Relaxed structures from a DFT study of Cl on O's site in amorphous Ga-Zn oxide (Ga:Zn = 1:5)

They can include metastable forms and reference structures, such as a clean host or a free molecule. Learned potentials proposed many of the starting structures, and made any amorphous part.

A periodic cell (ClGa12O77Zn60, charge +1), relaxed in r2SCAN:
150
Lattice="12.2873 0 0 0 12.2873 0 0 0 12.2873" pbc="T T T"
Zn 10.141 3.352 0.059
Zn 11.38 5.867 0.077
O 7.124 8.637 0.088
Zn 8.379 0.609 0.151
O 9.78 7.075 0.322
Zn 11.406 0.545 0.428
O 0.988 6.232 0.426
Zn 2.335 12.026 0.389
O 4.951 11.009 0.561
Zn 3.823 9.589 0.752
O 3.61 1.137 1.01
O 8.772 2.335 0.976
O 4.151 5.984 1.022
Zn 8.764 5.557 1.135
O 12.237 8.849 1.114
Zn 2.398 5.161 1.335
Zn 9.172 10.226 1.307
O 1.541 3.44 1.373
O 7.696 11.514 1.361
O 10.617 4.705 1.488
O 10.619 11.44 1.489
Zn 1.4 7.642 1.666
Zn 5.575 4.736 1.751
Zn 10.656 7.912 1.848
O 7.153 6.01 2.005
Zn 7.162 8.028 1.957
O 2.961 8.595 2.023
O 1.614 11.394 2.111
Zn 4.593 12.093 2.102
O 11.741 1.529 2.186
Zn 12.16 10.465 2.165
Zn 2.872 2.369 2.329
Zn 11.953 3.45 2.398
O 8.972 8.757 2.574
Zn 4.235 7.183 2.678
O 5.557 8.607 2.791
Zn 8.575 2.599 2.921
O 5.925 0.921 2.971
O 4.34 3.527 2.952
O 2.359 6.182 3.129
Ga 7.342 12.025 3.147
Zn 10.405 0.216 3.159
Zn 0.811 0.494 3.264
Zn 2.41 10.013 3.272
O 7.013 3.599 3.508
O 11.109 7.045 3.556
O 8.714 0.78 3.709
O 3.964 11.133 3.737
Ga 5.616 2.493 3.879
Zn 10.404 5.203 3.875
O 11.802 11.377 3.913
O 2.221 1.58 4.008
O 10.043 3.301 3.997
O 0.141 4.487 3.964
Zn 7.048 5.519 3.971
Zn 3.547 4.941 4.127
Zn 0.667 6.412 4.09
Ga 5.221 9.78 4.142
O 5.149 6.045 4.285
Zn 9.468 8.021 4.307
O 6.861 10.656 4.314
O 1.388 8.946 4.486
O 8.684 6.229 4.735
Zn 1.15 3.082 4.828
Zn 3.138 0.184 5.129
Zn 0.336 10.29 5.302
Ga 10.37 2.409 5.54
O 5.027 2.006 5.588
O 2.694 4.065 5.624
O 4.521 8.852 5.578
O 0.667 6.605 6.042
Zn 4.973 6.965 5.995
Zn 2.28 8.194 6.019
Zn 7.607 10.203 6.029
O 1.3 11.988 6.014
O 12.161 2.269 6.063
O 9.098 8.846 6.094
O 10.201 0.609 6.216
O 8.828 2.807 6.562
Ga 3.831 2.974 6.634
Zn 8.254 6.777 6.578
O 4.163 11.602 6.652
Ga 11.929 0.199 6.815
Zn 5.685 0.519 6.814
Zn 1.905 5.383 6.887
Zn 11.342 6.543 6.857
O 7.441 12.002 6.892
O 11.635 10.574 6.958
O 3.267 6.783 7.053
Ga 8.683 1.005 7.224
O 6.466 6.611 7.21
Zn 4.739 9.809 7.294
Ga 10.206 9.548 7.425
Zn 2.347 11.211 7.44
O 2.696 1.821 7.484
O 9.738 5.816 7.538
O 2.034 9.32 7.584
O 6.677 9.391 7.61
Zn 0.859 2.472 7.81
O 4.438 4.077 7.942
Ga 9.151 4.017 7.95
O 11.177 8.112 8.117
Zn 6.011 5.009 8.297
O 1.22 4.301 8.426
O 12.137 0.893 8.581
O 5.545 1.099 8.703
O 10.656 3.306 8.66
Zn 0.449 9.203 8.677
O 9.428 10.509 8.783
Zn 7.486 10.556 8.815
Zn 3.683 0.916 8.9
O 7.664 4.282 8.904
Zn 3.099 7.558 8.857
Zn 6.171 7.834 8.858
O 8.569 1.275 9.03
O 4.47 8.961 9.105
Zn 3.047 4.431 9.191
O 2.574 11.699 9.329
Zn 10.297 6.882 9.368
Zn 10.486 1.682 9.725
Zn 11.933 4.29 9.671
Ga 6.939 0.836 9.838
O 8.545 7.415 9.899
O 5.923 6.244 10.026
Zn 0.791 12.17 9.982
O 1.544 8.359 10.115
Zn 3.158 9.968 10.094
O 3.089 6.012 10.236
O 12.015 10.482 10.194
Zn 7.763 5.624 10.315
O 11.686 6.046 10.41
Ga 10.205 10.91 10.428
O 7.143 11.364 10.454
Cl 3.026 2.587 10.662
Zn 1.326 6.58 10.824
O 10.055 0.352 11.188
O 11.627 3.02 11.203
O 6.711 1.512 11.537
Zn 4.712 5.774 11.452
Ga 8.689 8.19 11.552
Zn 0.649 9.427 11.623
O 8.668 4.625 11.679
O 9.597 9.766 11.7
O 0.828 0.614 11.788
O 2.417 10.267 11.834
Zn 7.367 3.288 12.028
Zn 0.989 2.528 12.084
Zn 6.616 10.512 12.13
Zn 4.922 2.052 12.263
O 5.55 3.892 12.276

A periodic cell (ClGa12O77Zn60, charge +1), relaxed in HSE06:
150
Lattice="12.2873 0 0 0 12.2873 0 0 0 12.2873" pbc="T T T"
Zn 8.372 0.615 0.149
Zn 10.127 3.363 0.061
Zn 11.388 5.874 0.074
O 7.14 8.644 0.089
O 9.793 7.081 0.329
Zn 11.406 0.541 0.414
O 0.991 6.245 0.429
Zn 2.338 12.02 0.387
O 4.955 10.992 0.585
Zn 3.815 9.579 0.737
O 3.618 1.132 1.008
O 8.762 2.337 0.975
O 4.157 5.981 1.03
Zn 8.765 5.569 1.117
O 12.248 8.844 1.132
Zn 2.394 5.169 1.332
Zn 9.17 10.233 1.302
O 1.554 3.438 1.36
O 7.7 11.52 1.363
O 10.62 4.706 1.483
O 10.629 11.434 1.476
Zn 1.407 7.638 1.697
Zn 5.574 4.733 1.754
Zn 10.663 7.913 1.862
O 7.159 6.01 2.006
Zn 7.169 8.031 1.955
O 2.975 8.593 2.029
O 1.625 11.383 2.11
Zn 4.596 12.092 2.109
O 11.745 1.535 2.167
Zn 12.166 10.472 2.165
Zn 2.879 2.366 2.321
Zn 11.97 3.455 2.374
O 8.986 8.764 2.573
Zn 4.248 7.186 2.676
O 5.573 8.602 2.805
Zn 8.566 2.591 2.929
O 5.925 0.917 2.988
O 4.337 3.523 2.958
Zn 10.41 0.224 3.132
O 2.332 6.182 3.123
Ga 7.342 12.026 3.148
Zn 0.811 0.492 3.241
Zn 2.427 10.005 3.278
O 7.001 3.599 3.498
O 11.101 7.026 3.564
O 8.718 0.771 3.698
O 3.972 11.129 3.746
Ga 5.613 2.494 3.88
Zn 10.393 5.188 3.861
O 11.801 11.393 3.904
O 2.22 1.573 3.996
O 10.026 3.298 4.01
O 0.135 4.451 3.966
Zn 7.04 5.518 3.966
Zn 3.537 4.945 4.115
Zn 0.648 6.362 4.107
Ga 5.232 9.781 4.141
O 5.135 6.045 4.283
Zn 9.457 8.012 4.305
O 6.866 10.659 4.312
O 1.388 8.969 4.502
O 8.667 6.234 4.741
Zn 1.157 3.061 4.839
Zn 3.13 0.174 5.127
Zn 0.327 10.315 5.294
Ga 10.37 2.418 5.548
O 5.043 2.029 5.594
O 2.697 4.064 5.621
O 4.54 8.861 5.577
O 0.665 6.589 6.047
Zn 4.962 6.975 5.991
Zn 2.241 8.193 6.043
Zn 7.61 10.209 6.03
O 1.288 12.006 6.018
O 12.154 2.274 6.072
O 9.107 8.855 6.096
O 10.197 0.626 6.221
O 8.832 2.815 6.57
Ga 3.839 2.985 6.632
Zn 8.25 6.773 6.582
O 4.158 11.611 6.663
Ga 11.917 0.205 6.818
Zn 5.684 0.527 6.811
Zn 1.91 5.374 6.889
Zn 11.34 6.564 6.866
O 11.62 10.588 6.946
O 7.444 12.014 6.886
O 3.256 6.787 7.056
Ga 8.678 1.017 7.219
O 6.458 6.618 7.206
Zn 4.743 9.81 7.289
Ga 10.209 9.556 7.423
Zn 2.336 11.217 7.43
O 2.707 1.832 7.478
O 9.739 5.816 7.539
O 2.016 9.335 7.594
O 6.681 9.406 7.619
Zn 0.868 2.464 7.805
O 4.433 4.087 7.938
Ga 9.15 4.023 7.953
O 11.174 8.122 8.118
Zn 6.006 5.02 8.298
O 1.221 4.292 8.432
O 12.133 0.892 8.58
O 5.547 1.1 8.701
O 10.641 3.312 8.671
Zn 0.447 9.195 8.697
Zn 6.16 7.838 8.848
O 9.442 10.504 8.79
Zn 7.506 10.575 8.808
Zn 3.686 0.91 8.884
O 7.661 4.29 8.895
Zn 3.116 7.532 8.871
O 8.563 1.269 9.024
O 4.461 8.952 9.097
Zn 3.044 4.405 9.198
O 2.567 11.705 9.319
Zn 10.307 6.883 9.369
Zn 10.48 1.675 9.714
Zn 11.93 4.276 9.677
Ga 6.936 0.838 9.833
O 8.565 7.408 9.92
O 5.922 6.251 10.027
Zn 0.789 12.168 9.981
O 1.55 8.349 10.121
Zn 3.132 9.965 10.061
O 3.089 5.989 10.241
O 12.018 10.477 10.204
Zn 7.76 5.629 10.304
O 11.694 6.037 10.406
Ga 10.212 10.905 10.432
O 7.125 11.369 10.447
Cl 3.033 2.566 10.663
Zn 1.332 6.573 10.83
O 10.054 0.345 11.18
O 11.622 3.016 11.216
O 6.712 1.515 11.526
Zn 4.715 5.762 11.454
Ga 8.701 8.192 11.561
Zn 0.66 9.422 11.634
O 8.655 4.627 11.677
O 9.6 9.766 11.698
O 0.834 0.611 11.786
O 2.428 10.263 11.821
Zn 7.362 3.286 12.035
Zn 0.99 2.523 12.079
Zn 6.613 10.518 12.129
Zn 4.925 2.047 12.252
O 5.547 3.889 12.281

A periodic cell (ClGa12O77Zn60, charge -1), relaxed in r2SCAN:
150
Lattice="12.2873 0 0 0 12.2873 0 0 0 12.2873" pbc="T T T"
Zn 8.26 0.576 0.12
Zn 0.796 2.382 0.068
Zn 11.359 5.802 0.123
O 7.123 8.573 0.079
Zn 9.887 3.338 0.237
Zn 11.257 0.582 0.334
Zn 2.405 11.987 0.282
O 0.975 6.184 0.435
O 9.755 7.005 0.359
O 4.948 10.964 0.511
Zn 3.8 9.557 0.695
O 3.63 1.202 0.824
O 4.113 6.038 1.036
O 12.256 8.854 1.037
O 8.504 2.275 1.118
Zn 8.706 5.563 1.204
Zn 9.186 10.222 1.266
Zn 2.381 5.137 1.373
O 7.665 11.452 1.359
O 1.522 3.424 1.48
O 10.619 11.45 1.469
O 10.567 4.693 1.561
Zn 1.394 7.635 1.614
Zn 5.485 4.752 1.736
Zn 10.684 7.937 1.804
Zn 4.687 12.21 1.927
Zn 7.16 8.015 1.974
O 2.938 8.593 1.996
Zn 12.22 10.513 2.045
O 1.683 11.402 2.039
O 7.079 5.962 2.064
O 11.769 1.516 2.264
Zn 2.961 2.335 2.254
Zn 11.894 3.424 2.524
O 8.98 8.741 2.55
Zn 4.198 7.195 2.719
O 5.548 8.588 2.781
O 5.952 0.916 3.015
Zn 8.518 2.544 3.049
O 4.39 3.524 2.959
Ga 7.362 11.993 3.145
Zn 10.46 0.192 3.168
Zn 0.878 0.49 3.229
O 2.393 6.156 3.153
Zn 2.455 10.051 3.235
O 11.177 7.088 3.51
O 4.038 11.172 3.605
O 8.751 0.7 3.745
O 7.053 3.541 3.822
Zn 10.426 5.229 3.894
O 11.884 11.338 3.853
O 2.283 1.599 3.966
Ga 5.602 2.471 3.953
O 10.069 3.279 3.987
O 0.129 4.537 4.047
Zn 7.044 5.481 4.03
Zn 0.72 6.475 4.147
Ga 5.231 9.807 4.104
Zn 3.576 4.919 4.163
O 5.158 6.04 4.324
Zn 9.543 8.017 4.282
O 6.903 10.607 4.291
O 1.536 9.032 4.538
O 8.747 6.201 4.682
Zn 1.191 3.101 4.845
Zn 3.232 0.17 5.005
Zn 0.443 10.357 5.302
Ga 10.405 2.384 5.525
O 4.557 8.87 5.539
O 4.942 1.949 5.629
O 2.745 4.039 5.662
O 12.18 2.247 6.037
O 0.877 6.779 6.04
Zn 5.053 7.029 5.993
Zn 7.624 10.134 6.01
O 1.328 12.083 6.017
O 9.143 8.786 6.08
O 10.227 0.581 6.194
Zn 2.311 8.308 6.171
O 4.18 11.564 6.524
O 8.906 2.784 6.599
Zn 8.418 6.718 6.56
Ga 3.813 2.933 6.743
Ga 11.95 0.201 6.838
Zn 5.671 0.437 6.841
Zn 2.134 5.464 6.941
O 11.672 10.56 6.924
O 7.474 11.957 6.862
Zn 11.703 6.154 7.034
Ga 8.713 0.964 7.207
O 6.593 6.621 7.153
O 3.418 6.885 7.155
Zn 4.63 9.769 7.301
Ga 10.319 9.437 7.383
O 9.853 5.717 7.533
Zn 2.453 11.61 7.517
O 6.641 9.402 7.569
O 2.666 1.916 7.74
O 2.192 9.619 7.666
Zn 0.804 2.595 7.801
O 0.594 4.617 7.793
Ga 9.143 3.982 8.003
O 4.397 4.147 7.98
O 11.319 8.025 8.086
Zn 6.002 5.079 8.217
O 12.107 0.918 8.583
Zn 0.593 9.133 8.63
O 5.53 1.03 8.661
Zn 7.535 10.576 8.728
Zn 6.277 7.864 8.816
O 9.459 10.318 8.758
O 7.605 4.278 8.866
O 8.551 1.199 9.003
O 10.484 3.291 8.994
Zn 3.348 7.32 9.072
O 4.523 8.902 9.143
Zn 10.334 6.902 9.323
Zn 3.729 1.296 9.393
O 2.676 11.902 9.426
Zn 11.865 4.434 9.47
Ga 6.913 0.785 9.808
Zn 3.725 3.842 9.782
Zn 10.397 1.603 9.899
O 8.567 7.327 9.897
Zn 3.168 10.037 9.908
O 5.929 6.294 9.998
Zn 0.796 12.2 9.97
O 1.603 8.15 10.063
O 12.07 10.424 10.134
Cl 1.419 3.34 10.349
Zn 7.729 5.549 10.329
O 3.173 5.733 10.264
Ga 10.235 10.756 10.391
O 7.088 11.287 10.392
O 11.648 6.026 10.476
Zn 1.389 6.38 10.811
O 9.871 0.122 11.151
O 6.66 1.475 11.481
Zn 4.766 5.813 11.492
Zn 0.721 9.328 11.521
Zn 4.563 2.197 11.627
Ga 8.687 8.101 11.553
O 11.224 2.407 11.666
O 9.658 9.63 11.703
O 2.46 10.2 11.709
O 0.817 0.507 11.816
O 8.476 4.582 11.794
Zn 6.598 10.444 12.066
Zn 7.172 3.206 12.168
O 5.399 3.933 12.239

A periodic cell (ClGa12O77Zn60, charge -1), relaxed in HSE06:
150
Lattice="12.2873 0 0 0 12.2873 0 0 0 12.2873" pbc="T T T"
Zn 8.252 0.582 0.124
Zn 0.792 2.386 0.052
Zn 11.365 5.809 0.121
O 7.137 8.581 0.081
Zn 11.261 0.581 0.32
Zn 9.884 3.327 0.253
Zn 2.4 11.989 0.284
O 0.976 6.196 0.436
O 9.763 7.01 0.366
O 4.954 10.949 0.533
Zn 3.789 9.552 0.674
O 3.632 1.194 0.835
O 4.114 6.034 1.039
O 8.497 2.278 1.124
O 12.268 8.847 1.06
Zn 8.705 5.564 1.181
Zn 9.185 10.231 1.263
Zn 2.373 5.142 1.364
O 7.667 11.457 1.363
O 1.527 3.421 1.467
O 10.626 11.449 1.458
O 10.57 4.689 1.555
Zn 5.483 4.753 1.736
Zn 1.4 7.625 1.653
Zn 10.688 7.937 1.816
Zn 4.688 12.204 1.936
Zn 7.167 8.019 1.972
O 2.952 8.593 1.994
Zn 12.221 10.519 2.047
O 1.688 11.392 2.04
O 7.087 5.96 2.061
O 11.773 1.521 2.251
Zn 2.958 2.336 2.254
Zn 11.904 3.428 2.509
O 8.993 8.748 2.551
Zn 4.209 7.199 2.71
O 5.564 8.584 2.797
O 5.952 0.913 3.026
O 4.386 3.522 2.962
Zn 10.463 0.2 3.146
Zn 8.508 2.535 3.062
O 2.363 6.163 3.14
Ga 7.362 11.995 3.147
Zn 0.875 0.486 3.212
Zn 2.471 10.043 3.234
O 11.17 7.069 3.513
O 4.045 11.167 3.617
O 8.754 0.691 3.738
O 7.041 3.539 3.821
O 11.88 11.348 3.846
Zn 10.411 5.216 3.884
O 2.278 1.589 3.962
Ga 5.597 2.47 3.952
O 10.059 3.272 3.997
Zn 7.036 5.479 4.023
O 0.122 4.505 4.053
Zn 3.564 4.926 4.144
Ga 5.242 9.807 4.106
Zn 0.699 6.428 4.165
O 5.144 6.042 4.315
Zn 9.54 8.006 4.281
O 6.906 10.611 4.292
O 1.543 9.06 4.554
O 8.736 6.202 4.685
Zn 1.195 3.081 4.858
Zn 3.227 0.162 5.01
Zn 0.43 10.376 5.296
Ga 10.405 2.39 5.534
O 4.58 8.877 5.543
O 4.946 1.963 5.629
O 2.748 4.043 5.652
O 12.173 2.25 6.049
O 0.869 6.775 6.041
Zn 5.044 7.03 5.988
Zn 7.631 10.141 6.01
O 1.317 12.091 6.027
O 9.15 8.793 6.079
O 10.225 0.596 6.2
Zn 2.293 8.308 6.18
O 4.179 11.567 6.535
O 8.908 2.789 6.604
Zn 8.419 6.721 6.56
Ga 3.818 2.948 6.735
Ga 11.941 0.204 6.845
Zn 5.669 0.448 6.839
Zn 2.129 5.46 6.927
O 11.653 10.571 6.914
O 7.477 11.968 6.859
Zn 11.711 6.151 7.06
O 6.59 6.628 7.147
O 3.408 6.886 7.149
Ga 8.711 0.973 7.205
Zn 4.662 9.773 7.296
Ga 10.32 9.439 7.383
O 9.85 5.718 7.537
Zn 2.446 11.576 7.506
O 6.659 9.411 7.581
O 2.671 1.943 7.731
O 2.166 9.604 7.686
Zn 0.805 2.592 7.805
O 0.594 4.623 7.807
Ga 9.144 3.985 8.003
O 4.411 4.153 7.964
O 11.311 8.027 8.087
Zn 6.012 5.086 8.215
O 12.102 0.913 8.585
O 5.537 1.033 8.658
Zn 0.576 9.122 8.659
Zn 7.558 10.6 8.723
Zn 6.266 7.865 8.811
O 9.472 10.31 8.767
O 7.611 4.281 8.862
O 8.548 1.19 8.998
O 10.478 3.289 8.987
Zn 3.342 7.323 9.064
O 4.519 8.902 9.133
Zn 10.335 6.902 9.328
Zn 3.727 1.282 9.367
O 2.666 11.898 9.41
Zn 11.859 4.418 9.482
Ga 6.912 0.789 9.805
Zn 3.725 3.848 9.758
Zn 10.396 1.601 9.893
O 8.579 7.324 9.919
Zn 3.147 10.032 9.885
O 5.931 6.296 9.998
Zn 0.797 12.195 9.969
O 1.601 8.147 10.078
O 12.069 10.42 10.149
Cl 1.422 3.338 10.339
Zn 7.731 5.552 10.321
O 3.176 5.734 10.261
Ga 10.239 10.754 10.399
O 7.076 11.294 10.386
O 11.649 6.017 10.473
Zn 1.391 6.374 10.815
O 9.871 0.119 11.149
O 6.67 1.479 11.473
Zn 4.764 5.801 11.489
Zn 0.727 9.326 11.537
Zn 4.568 2.197 11.641
Ga 8.698 8.105 11.564
O 11.219 2.413 11.66
O 9.665 9.629 11.705
O 2.464 10.205 11.698
O 0.819 0.51 11.813
O 8.482 4.578 11.785
Zn 6.595 10.45 12.063
Zn 7.177 3.207 12.156
O 5.41 3.938 12.243
